Relaxed structures from a DFT study of these cases:
- Mg on Ga's site with added H near the interface of amorphous Al2O3 on amorphous InGaZnO4
- Mg on Ga's site near the interface of amorphous Al2O3 on amorphous InGaZnO4

They can include metastable forms and reference structures, such as a clean host or a free molecule. Learned potentials proposed many of the starting structures, and made any amorphous part.

A periodic cell (Al52Ga19In20MgO158Zn20, charge -1), relaxed in r2SCAN:
270
Lattice="11 0 0 0 11 0 0 0 25.6374" pbc="T T T"
O 7.568 9.447 0.206
O 0.29 9.883 0.212
Ga 8.303 3.724 0.298
In 2.563 3.909 0.482
Zn 6.947 0.222 0.68
Zn 3.563 0.52 0.7
O 5.72 7.146 0.684
In 9.409 9.051 1.026
Ga 5.677 5.255 1.096
O 8.957 5.308 1.077
In 3.578 7.476 1.082
O 1.383 7.684 1.126
O 5.821 3.195 1.184
In 10.94 6.111 1.179
O 3.823 5.354 1.294
O 9.076 2.642 1.604
Zn 10.975 2.853 1.615
O 3.351 9.771 1.586
O 0.4 0.934 1.698
O 3.054 2.18 1.66
Zn 1.471 9.612 1.82
O 0.922 4.419 2.18
O 5.808 0.261 2.339
O 8.775 10.563 2.42
O 9.609 7.512 2.532
Ga 5.807 2.091 2.594
O 6.371 5.494 2.897
Zn 8.423 5.779 2.942
Ga 10.355 0.259 3.03
O 4.267 7.64 3.1
Ga 2.813 1.998 3.457
Zn 8.86 2.848 3.519
O 0.379 9.688 3.457
In 4.24 9.825 3.502
O 1.027 6.689 3.676
O 7.179 2.037 3.824
O 4.582 2.631 3.907
Zn 4.993 4.631 4.045
Ga 1.309 4.846 3.957
Ga 10.708 7.951 3.961
O 2.851 0.309 4.115
In 7.337 10.863 4.087
O 9.352 4.554 4.211
Zn 2.844 7.08 4.286
In 6 7.255 4.33
O 10.138 1.428 4.412
O 1.62 2.98 4.436
O 6.017 9.309 4.399
O 3.189 5.152 4.559
Zn 1.555 10.144 5.022
O 7.884 6.83 5.075
O 2.921 8.797 5.133
O 8.708 10.029 5.467
Ga 5.636 2.339 5.557
O 6.144 4.13 5.614
Zn 0.002 3.047 5.727
O 10.647 8.149 5.757
O 6.418 0.743 5.867
O 0.814 4.936 5.863
In 8.307 4.88 5.986
O 5.015 6.806 6.178
In 2.689 3.973 6.33
In 9.677 0.599 6.366
O 3.984 2.257 6.556
O 9.299 2.74 6.634
In 8.642 8.211 6.614
Zn 0.315 6.567 6.742
O 0.765 10.773 6.703
In 3.827 8.291 6.979
Zn 2.54 0.889 7.109
O 1.288 2.566 7.244
O 4.05 10.386 7.298
Zn 5.679 5.405 7.434
O 9.465 6.297 7.358
O 1.714 7.71 7.641
In 6.309 10.821 7.695
O 7.44 4.578 7.885
O 7.018 8.812 7.87
Ga 0.748 9.31 7.879
O 3.948 4.44 7.952
O 8.46 0.478 8.095
O 6.088 1.97 8.424
In 8.105 2.629 8.436
Ga 4.336 2.586 8.487
O 10.053 9.063 8.601
O 3.158 1.175 9.049
Zn 8.749 5.512 9.022
In 0.53 3.115 9.136
O 4.153 8.391 9.098
Ga 3.807 10.264 9.217
O 1.853 9.786 9.35
O 5.565 6.02 9.369
O 9.564 3.77 9.548
O 10.96 1.199 9.742
Zn 2.164 7.726 9.697
In 6.265 7.98 9.659
Ga 3.945 5.106 9.781
O 5.55 10.699 9.761
O 1.987 4.309 9.852
In 9.331 10.959 9.941
O 8.327 7.013 10.188
Ga 9.961 7.937 10.153
Zn 1.652 0.463 10.285
O 4.57 3.32 10.269
O 0.45 6.965 10.434
Zn 6.077 1.469 10.46
O 8.021 1.575 10.53
O 3.154 6.451 10.803
O 9.749 9.433 11.279
In 1.448 5.357 11.632
O 6.025 8.782 11.61
O 2.174 1.537 11.742
Ga 3.568 2.703 11.721
In 9.246 2.842 11.654
O 3.339 9.609 11.779
Mg 4.292 7.681 11.855
Zn 7.68 6.285 11.998
O 0.048 3.742 12.073
O 5.07 1.487 12.231
Zn 5.076 10.413 12.23
O 8.226 4.516 12.366
O 3.17 4.244 12.556
O 5.833 6.564 12.707
O 10.154 1.192 12.796
Ga 0.976 1.317 13.113
Ga 9.8 8.946 13.084
O 8.34 7.788 13.195
Ga 2.362 9.17 13.309
Zn 4.553 5.247 13.386
O 0.574 8.308 13.379
O 3.283 7.472 13.499
Ga 6.53 8.225 13.531
Ga 5.949 2.135 13.738
O 0.765 5.571 13.656
O 7.794 2.204 13.767
Al 0.043 4.006 13.847
O 1.52 10.786 13.941
O 5.936 3.932 13.953
Al 7.803 4.104 14.036
O 6.149 10.089 13.953
O 1.066 2.667 14.327
Al 0.736 7.009 14.595
O 9.539 9.966 14.574
In 9.295 1.067 14.789
O 9.527 3.884 14.787
O 7.522 5.586 15.061
O 3.141 9.298 15.149
O 5.302 1.448 15.343
Al 3.673 7.562 15.313
O 5.774 7.633 15.303
O 4.152 5.742 15.36
O 10.255 7.231 15.523
Al 6.148 10.87 15.549
Al 1.943 10.458 15.675
Al 5.862 5.749 15.827
O 1.999 6.806 15.768
O 3.087 3.424 15.869
Al 8.712 6.494 16.039
Al 9.872 8.963 16
Al 1.417 2.559 16.108
Al 2.525 5.093 16.108
O 7.775 0.303 16.157
O 2.247 1.024 16.317
O 10.545 1.891 16.377
Al 4.608 2.771 16.425
O 0.717 4.278 16.405
O 8.274 8.233 16.416
O 0.475 9.668 16.404
Al 9.872 3.59 16.654
O 5.767 4.109 16.744
O 5.56 9.784 16.796
Al 6.563 8.242 16.913
O 8.088 2.803 17.17
O 8.966 5.145 17.192
O 3.975 7.699 17.311
O 6.684 6.386 17.389
Al 7.308 4.33 17.588
Al 7.894 1.143 17.72
O 2.734 10.188 17.735
Al 4.21 9.341 17.835
O 4.311 1.933 17.934
O 2.616 5.239 17.884
O 1.535 2.541 18.119
Al 0.987 9.578 18.12
Al 2.642 1.058 18.162
Al 2.771 6.905 18.346
O 10.282 3.476 18.519
Al 1.14 4.333 18.474
O 1.392 7.945 18.591
O 10.213 9.081 18.622
O 6.508 0.547 18.656
O 9.324 0.8 18.717
Al 10.893 1.795 18.727
O 6.771 8.516 18.71
O 0.856 0.194 18.882
O 0.108 5.746 18.863
Al 7.219 6.797 19.136
Al 9.464 5.026 19.217
O 7.481 4.704 19.319
Al 10.7 7.425 19.29
O 8.947 6.815 19.371
Al 5.134 1.511 19.473
O 4.574 9.355 19.635
Al 9.488 10.307 19.663
Al 6.401 9.979 19.78
O 3.355 0.892 19.904
O 3.482 6.762 19.965
O 1.858 4.263 20.298
O 5.973 6.386 20.345
O 0.429 1.896 20.513
O 5.992 2.796 20.462
O 8 10.187 20.524
Al 4.865 7.764 20.742
Al 0.972 0.181 20.758
Al 6.173 4.617 20.763
O 5.585 0.348 20.888
O 9.787 4.683 20.95
O 2.077 9.748 20.865
Al 3.77 10.467 20.949
Al 2.954 5.461 21.021
O 0.123 7.449 21.017
O 10.433 10.369 21.115
Al 1.323 3.027 21.443
O 6.217 8.766 21.476
O 4.383 4.566 21.62
Al 6.598 1.65 21.817
Al 0.083 5.755 21.812
Al 1.684 8.148 21.772
O 3.636 8.244 22.018
Al 7.603 9.606 22.141
O 8.266 2.32 22.245
O 1.858 6.265 22.158
O 7.194 4.838 22.297
Al 8.874 4.172 22.382
O 2.701 2.441 22.477
O 1.014 0.419 22.578
O 0.481 3.981 22.639
O 3.885 10.924 22.767
Al 4.148 3.361 22.901
Al 10.614 10.206 22.89
O 7.001 0.088 23.03
O 9.061 9.047 23.005
O 5.618 2.393 23.129
O 9.804 5.908 23.097
Al 2.489 0.85 23.313
O 0.769 8.813 23.277
O 5.032 6.411 23.632
Al 4.149 7.879 23.639
Al 6.582 5.721 23.713
Al 9.281 7.427 23.761
Al 5.359 10.798 23.754
Al 8.693 1.687 23.863
O 9.992 0.505 24.194
O 9.319 3.514 24.193
O 7.586 7.122 24.203
Al 0.1 3.929 24.32
O 5.359 9.092 24.267
O 4.05 3.447 24.675
O 2.834 8.012 24.772
O 2.174 0.532 24.978
Al 5.711 2.627 25.02
Al 1.049 8.352 25.008
O 6.685 4.563 25.098
O 5.202 0.79 25.234
O 7.503 1.933 25.183
O 0.986 5.135 25.226
O 10.264 7.63 25.232
Al 6.556 8.177 25.207
O 0.594 2.562 25.323
Al 0.454 0.721 25.476

A periodic cell (Al52Ga19In20MgO158Zn20, charge +1), relaxed in HSE06:
270
Lattice="11 0 0 0 11 0 0 0 25.6374" pbc="T T T"
O 7.569 9.463 0.21
O 0.25 9.901 0.218
Ga 8.293 3.742 0.294
In 2.579 3.941 0.484
Zn 6.91 0.228 0.634
Zn 3.533 0.535 0.643
O 5.693 7.189 0.633
In 3.571 7.509 1.039
In 9.398 9.065 1.029
Ga 5.68 5.305 1.056
O 8.987 5.305 1.078
In 10.953 6.123 1.134
O 1.383 7.704 1.102
O 5.835 3.214 1.166
O 3.829 5.389 1.282
O 3.065 2.194 1.625
O 9.065 2.655 1.597
Zn 10.972 2.871 1.598
O 3.341 9.805 1.568
O 0.392 0.946 1.716
Zn 1.462 9.642 1.793
O 0.919 4.443 2.17
O 5.828 0.274 2.323
O 9.654 7.524 2.496
O 8.805 10.553 2.472
Ga 5.807 2.095 2.555
O 6.377 5.545 2.847
Zn 8.448 5.786 2.923
O 4.299 7.685 3.045
Ga 10.37 0.277 3.07
Ga 2.848 1.99 3.415
In 4.278 9.858 3.442
Zn 8.846 2.83 3.497
O 0.414 9.71 3.464
O 1.06 6.683 3.677
O 7.149 2.052 3.827
O 4.599 2.647 3.88
Ga 1.342 4.843 3.945
Ga 10.759 7.961 3.909
Zn 4.995 4.653 3.957
O 2.923 0.329 4.134
In 7.377 10.886 4.103
O 9.333 4.512 4.238
Zn 2.879 7.086 4.205
In 6.022 7.305 4.251
O 1.668 2.98 4.372
O 6.031 9.358 4.392
O 10.12 1.437 4.478
O 3.213 5.159 4.556
O 7.911 6.86 4.956
Zn 1.609 10.153 5
O 2.956 8.793 5.083
Ga 5.723 2.375 5.476
O 6.167 4.187 5.53
O 8.752 10.058 5.476
Zn 0.116 2.929 5.65
O 10.646 8.104 5.705
O 6.562 0.837 5.922
O 0.849 4.877 5.862
In 8.296 4.98 5.927
O 5.081 6.811 6.101
In 2.772 3.974 6.311
In 9.773 0.511 6.477
In 8.673 8.199 6.494
O 4.153 2.316 6.601
Zn 0.3 6.527 6.673
O 0.84 10.718 6.706
In 3.852 8.262 6.872
O 9.748 2.565 7.043
Zn 2.717 0.878 7.087
O 1.507 2.505 7.176
Zn 5.703 5.328 7.272
O 9.419 6.29 7.323
O 4.143 10.347 7.264
O 1.724 7.665 7.581
In 6.381 10.77 7.64
O 7.067 8.756 7.707
O 7.483 4.42 7.758
Ga 0.831 9.288 7.892
O 3.971 4.497 7.982
O 8.441 0.394 8.142
In 8.091 2.535 8.504
Ga 4.41 2.577 8.533
O 6.102 1.845 8.648
O 10.152 9.066 8.634
In 0.26 2.97 8.805
Zn 8.659 5.47 8.98
O 4.182 8.245 8.964
O 3.317 1.08 9.089
Ga 3.901 10.154 9.163
O 5.858 5.971 9.289
O 1.986 9.699 9.345
O 0.011 1.051 9.546
In 6.297 7.981 9.452
O 9.459 3.753 9.633
Zn 2.227 7.577 9.557
O 5.712 10.327 9.708
Ga 4.274 5.187 9.751
O 1.657 3.909 10.002
In 9.382 10.927 9.974
Ga 10.033 7.948 10.14
Zn 1.69 0.419 10.183
O 8.413 7.028 10.17
O 4.43 3.392 10.283
O 0.504 6.939 10.415
Zn 6.168 1.117 10.534
O 8.102 1.493 10.591
O 3.184 6.303 10.696
Ga 2.837 2.995 11.165
O 9.782 9.402 11.317
O 5.958 8.406 11.532
In 1.199 5.34 11.617
O 2.143 1.414 11.72
In 9.165 2.862 11.746
Mg 4.083 7.568 11.908
O 3.406 9.486 11.885
Zn 7.987 6.407 12.007
O 5.317 1.179 12.237
O 10.884 3.77 12.27
O 8.083 4.583 12.389
O 2.818 4.223 12.497
O 6.059 7.27 12.466
Zn 4.957 10.331 12.569
O 10.119 1.107 12.818
Ga 0.943 1.277 13.095
Ga 9.882 9.079 13.15
O 8.471 7.838 13.298
Ga 2.333 9.135 13.372
O 0.567 8.338 13.453
O 3.184 7.398 13.564
Ga 5.957 2.083 13.654
O 0.641 5.647 13.679
O 7.795 2.267 13.777
O 5.809 3.892 13.924
Zn 3.964 4.489 13.895
Ga 6.825 8.26 14.01
O 1.552 10.779 13.953
Al 0.036 4.049 14.05
Al 7.726 4.131 14.055
O 6.247 10.02 14.068
O 1.005 2.594 14.329
Al 0.679 7.038 14.669
O 9.516 9.995 14.682
In 9.29 1.1 14.811
O 9.428 3.916 14.857
O 7.434 5.646 15.034
O 3.172 9.296 15.16
O 5.308 1.438 15.315
Al 3.603 7.538 15.343
O 4.087 5.732 15.433
O 5.718 7.584 15.369
Al 6.163 10.896 15.637
O 10.227 7.265 15.651
Al 1.976 10.474 15.689
O 3.112 3.465 15.756
O 1.946 6.82 15.839
Al 5.802 5.737 15.889
Al 8.673 6.495 16.047
Al 1.37 2.548 16.086
O 0.683 4.291 16.145
Al 9.85 8.992 16.136
O 7.775 0.36 16.194
Al 2.4 5.098 16.173
O 2.263 1.058 16.311
O 8.151 8.242 16.32
O 10.519 1.917 16.429
Al 4.607 2.745 16.405
O 0.505 9.679 16.385
Al 9.803 3.605 16.68
O 5.763 4.092 16.732
O 5.547 9.765 16.827
Al 6.499 8.208 17
O 8.07 2.834 17.247
O 8.917 5.166 17.205
O 3.946 7.69 17.336
O 6.639 6.362 17.434
Al 7.271 4.352 17.639
O 2.728 10.21 17.702
Al 7.872 1.174 17.765
O 4.294 1.961 17.925
O 2.527 5.22 17.92
Al 4.18 9.339 17.851
O 1.528 2.6 18.064
Al 0.994 9.603 18.091
Al 2.631 1.087 18.154
Al 2.723 6.903 18.368
O 10.306 3.524 18.507
O 10.152 9.099 18.491
O 1.364 7.978 18.603
O 6.476 0.556 18.654
O 9.315 0.818 18.718
Al 10.873 1.808 18.666
Al 1.132 4.32 18.66
O 6.749 8.496 18.749
O 0.851 0.222 18.832
O 0.102 5.763 18.883
Al 9.447 5.06 19.229
Al 7.202 6.779 19.191
Al 10.684 7.449 19.278
O 7.466 4.747 19.355
O 8.938 6.845 19.351
Al 5.113 1.527 19.476
O 4.546 9.366 19.632
Al 9.466 10.309 19.626
Al 6.369 9.983 19.803
O 3.34 0.91 19.88
O 3.457 6.753 19.969
O 0.437 1.926 20.45
O 1.855 4.26 20.361
O 5.943 6.394 20.383
O 5.975 2.816 20.456
O 7.989 10.195 20.5
Al 0.957 0.206 20.716
Al 4.84 7.779 20.748
Al 6.141 4.628 20.809
O 2.06 9.778 20.842
O 5.56 0.369 20.882
O 9.772 4.712 20.946
Al 3.747 10.487 20.94
O 0.1 7.483 21.001
Al 2.941 5.484 21.072
O 10.435 10.359 21.055
Al 1.285 3.008 21.483
O 6.194 8.805 21.451
O 4.362 4.572 21.647
Al 6.593 1.674 21.812
Al 0.054 5.788 21.814
Al 1.657 8.183 21.765
O 3.606 8.268 22.002
Al 7.588 9.632 22.126
O 8.255 2.352 22.239
O 1.817 6.296 22.16
O 7.18 4.855 22.312
Al 8.869 4.207 22.393
O 0.973 0.475 22.522
O 2.674 2.454 22.501
O 0.429 3.986 22.639
O 3.853 10.944 22.746
Al 4.13 3.358 22.913
Al 10.591 10.237 22.853
O 6.989 0.116 23
O 9.05 9.077 22.973
O 5.597 2.391 23.122
O 9.775 5.94 23.081
Al 2.446 0.848 23.294
O 0.755 8.865 23.261
O 5.029 6.465 23.596
Al 4.141 7.928 23.623
Al 6.57 5.764 23.712
Al 9.271 7.463 23.746
Al 5.342 10.846 23.712
Al 8.686 1.72 23.853
O 9.976 0.524 24.165
O 9.303 3.54 24.196
O 7.577 7.166 24.182
O 5.357 9.142 24.234
Al 0.089 3.919 24.326
O 4.054 3.47 24.678
O 2.821 8.056 24.75
O 2.123 0.517 24.949
Al 5.705 2.642 25.014
Al 1.031 8.392 24.992
O 6.684 4.615 25.102
O 5.187 0.809 25.21
O 7.492 1.957 25.164
O 0.997 5.114 25.216
O 10.263 7.655 25.208
Al 6.546 8.22 25.175
O 0.56 2.552 25.321
Al 0.417 0.729 25.477

A periodic cell (Al52Ga19In20MgO158Zn20, charge +1), relaxed in HSE06:
270
Lattice="11 0 0 0 11 0 0 0 25.6374" pbc="T T T"
O 7.574 9.464 0.212
O 0.255 9.903 0.223
Ga 8.291 3.74 0.298
In 2.578 3.936 0.489
Zn 6.916 0.231 0.625
Zn 3.543 0.527 0.642
O 5.695 7.189 0.637
In 3.568 7.5 1.041
In 9.402 9.061 1.034
Ga 5.682 5.304 1.058
O 8.989 5.299 1.081
In 10.955 6.12 1.138
O 1.382 7.701 1.105
O 5.845 3.209 1.169
O 3.831 5.383 1.284
O 3.077 2.188 1.62
O 9.063 2.645 1.595
Zn 10.968 2.868 1.601
O 3.35 9.793 1.558
O 0.401 0.946 1.722
Zn 1.472 9.638 1.794
O 0.923 4.435 2.172
O 5.834 0.263 2.312
O 9.667 7.515 2.499
O 8.819 10.544 2.479
Ga 5.812 2.081 2.552
O 6.377 5.534 2.848
Zn 8.453 5.778 2.928
O 4.298 7.672 3.046
Ga 10.386 0.265 3.075
Ga 2.856 1.969 3.407
In 4.296 9.841 3.429
Zn 8.848 2.806 3.496
O 0.429 9.698 3.467
O 1.075 6.667 3.69
O 7.15 2.03 3.832
O 4.605 2.623 3.882
Ga 1.347 4.822 3.949
Ga 10.776 7.949 3.911
Zn 4.994 4.633 3.952
O 2.938 0.304 4.114
In 7.395 10.869 4.112
O 9.336 4.491 4.226
Zn 2.896 7.067 4.229
In 6.029 7.29 4.245
O 1.674 2.951 4.369
O 6.048 9.343 4.379
O 10.121 1.416 4.485
O 3.213 5.13 4.557
O 7.918 6.837 4.948
Zn 1.635 10.135 4.994
O 2.983 8.78 5.1
Ga 5.732 2.34 5.476
O 6.161 4.159 5.522
O 8.77 10.026 5.477
Zn 0.126 2.884 5.656
O 10.663 8.08 5.708
O 6.59 0.814 5.94
O 0.849 4.832 5.858
In 8.298 4.952 5.913
O 5.074 6.783 6.078
In 2.776 3.917 6.3
In 9.791 0.466 6.489
In 8.689 8.168 6.497
O 4.168 2.258 6.608
Zn 0.311 6.489 6.656
O 0.869 10.69 6.701
In 3.873 8.23 6.89
Zn 2.731 0.829 7.125
O 9.776 2.507 7.064
O 1.523 2.454 7.182
Zn 5.691 5.273 7.235
O 9.429 6.248 7.302
O 4.183 10.301 7.314
O 1.746 7.623 7.564
O 7.504 4.344 7.731
O 7.062 8.714 7.692
In 6.386 10.727 7.654
Ga 0.849 9.248 7.87
O 3.955 4.439 7.97
O 8.446 0.347 8.151
Ga 4.42 2.532 8.542
In 8.086 2.48 8.503
O 10.163 9.029 8.59
O 6.098 1.761 8.679
In 0.266 2.914 8.81
Zn 8.673 5.41 8.949
O 4.192 8.193 8.999
O 3.344 1.024 9.124
O 5.851 5.907 9.173
Ga 3.924 10.096 9.22
O 1.992 9.652 9.335
In 6.307 7.911 9.435
O 0.033 0.994 9.55
Zn 2.215 7.527 9.537
O 9.456 3.702 9.634
Ga 4.276 5.164 9.725
O 5.754 10.207 9.784
O 1.654 3.866 10.001
In 9.384 10.911 9.984
O 8.433 6.991 10.096
Ga 10.038 7.912 10.086
Zn 1.708 0.359 10.208
O 4.439 3.372 10.276
O 0.501 6.909 10.399
Zn 6.173 1.043 10.572
O 8.095 1.463 10.605
O 3.166 6.258 10.679
Ga 2.852 2.969 11.162
O 9.742 9.351 11.283
O 6.036 7.304 11.526
In 1.203 5.31 11.6
O 2.132 1.401 11.723
In 9.133 2.871 11.744
O 3.374 9.514 11.845
Zn 7.922 6.421 11.939
Mg 4.029 7.566 11.889
O 5.286 1.19 12.257
O 10.855 3.779 12.263
O 8.054 4.606 12.375
O 2.816 4.197 12.494
O 5.838 8.391 12.462
Zn 4.893 10.362 12.663
O 10.102 1.12 12.811
Ga 0.922 1.298 13.089
Ga 9.835 9.037 13.111
O 8.389 7.817 13.276
Ga 2.296 9.158 13.341
O 0.533 8.346 13.422
O 3.123 7.412 13.543
Ga 5.95 2.084 13.675
O 0.657 5.645 13.667
O 7.788 2.289 13.777
O 5.796 3.9 13.919
Zn 3.943 4.463 13.909
O 1.524 10.793 13.949
Al 0.014 4.064 14.037
Al 7.704 4.157 14.045
Ga 6.853 8.455 14.078
O 6.266 10.206 14.167
O 0.991 2.616 14.323
Al 0.677 7.048 14.637
O 9.461 9.99 14.622
In 9.274 1.109 14.802
O 9.412 3.96 14.85
O 7.408 5.656 15.039
O 3.159 9.323 15.129
Al 3.583 7.567 15.318
O 5.313 1.517 15.373
O 4.076 5.771 15.408
O 5.716 7.641 15.352
O 10.207 7.287 15.601
Al 1.964 10.495 15.684
Al 6.165 10.997 15.744
O 3.096 3.502 15.754
O 1.926 6.853 15.832
Al 5.786 5.788 15.882
Al 8.658 6.514 16.018
Al 1.346 2.571 16.083
Al 9.833 9.012 16.075
O 7.811 0.391 16.244
O 0.666 4.316 16.151
Al 2.377 5.132 16.163
O 2.245 1.084 16.305
O 8.135 8.275 16.288
O 10.497 1.946 16.412
Al 4.591 2.81 16.433
O 0.468 9.713 16.373
Al 9.792 3.638 16.673
O 5.737 4.154 16.75
O 5.531 9.804 16.86
Al 6.487 8.244 17.003
O 8.058 2.883 17.25
O 8.914 5.209 17.2
O 3.934 7.714 17.326
O 6.634 6.408 17.43
Al 7.262 4.404 17.631
O 2.703 10.228 17.679
Al 7.89 1.232 17.798
O 4.271 2.002 17.938
O 2.518 5.247 17.911
Al 4.155 9.359 17.856
O 1.514 2.624 18.063
Al 0.963 9.627 18.085
Al 2.614 1.109 18.151
Al 2.713 6.928 18.363
O 10.298 3.553 18.505
O 10.152 9.13 18.525
O 6.473 0.602 18.649
O 1.357 8.005 18.594
Al 10.874 1.843 18.692
Al 1.124 4.349 18.655
O 6.757 8.53 18.75
O 0.848 0.248 18.835
O 9.319 0.866 18.756
O 0.098 5.792 18.886
Al 9.443 5.089 19.231
Al 7.201 6.812 19.194
Al 10.68 7.478 19.288
O 7.461 4.782 19.351
O 8.935 6.873 19.363
Al 5.103 1.558 19.479
O 4.538 9.386 19.631
Al 9.464 10.342 19.642
Al 6.364 10.012 19.801
O 3.33 0.924 19.876
O 3.45 6.776 19.964
O 1.854 4.281 20.355
O 5.939 6.42 20.381
O 0.442 1.947 20.462
O 5.975 2.84 20.458
O 7.981 10.229 20.504
Al 0.959 0.223 20.724
Al 4.834 7.801 20.747
Al 6.141 4.653 20.808
O 2.059 9.792 20.848
O 5.553 0.393 20.876
O 9.773 4.727 20.945
Al 3.744 10.508 20.94
O 0.102 7.501 21.009
Al 2.941 5.505 21.068
O 10.432 10.386 21.069
O 6.189 8.829 21.448
Al 1.294 3.032 21.486
O 4.36 4.592 21.644
Al 6.593 1.692 21.813
Al 0.054 5.804 21.816
Al 1.658 8.198 21.771
O 3.604 8.275 22.008
Al 7.587 9.648 22.125
O 8.258 2.365 22.239
O 1.818 6.31 22.163
O 7.182 4.871 22.31
Al 8.871 4.222 22.393
O 0.979 0.49 22.53
O 2.679 2.472 22.502
O 0.432 4.002 22.641
O 3.854 10.958 22.746
Al 4.134 3.38 22.916
Al 10.593 10.251 22.862
O 6.984 0.128 22.997
O 9.047 9.088 22.972
O 5.601 2.413 23.121
O 9.772 5.952 23.08
Al 2.451 0.865 23.299
O 0.755 8.877 23.267
O 5.028 6.467 23.602
Al 4.139 7.929 23.628
Al 6.572 5.77 23.716
Al 9.268 7.474 23.747
Al 5.342 10.847 23.711
Al 8.692 1.732 23.851
O 9.977 0.532 24.17
O 9.307 3.548 24.197
O 7.576 7.172 24.185
O 5.356 9.145 24.236
Al 0.092 3.923 24.328
O 4.054 3.477 24.681
O 2.818 8.053 24.752
O 2.128 0.523 24.951
Al 5.707 2.647 25.012
Al 1.031 8.393 24.995
O 6.684 4.617 25.104
O 5.19 0.815 25.204
O 7.494 1.962 25.16
O 1 5.116 25.22
O 10.262 7.658 25.209
Al 6.545 8.224 25.18
O 0.563 2.556 25.324
Al 0.423 0.731 25.483
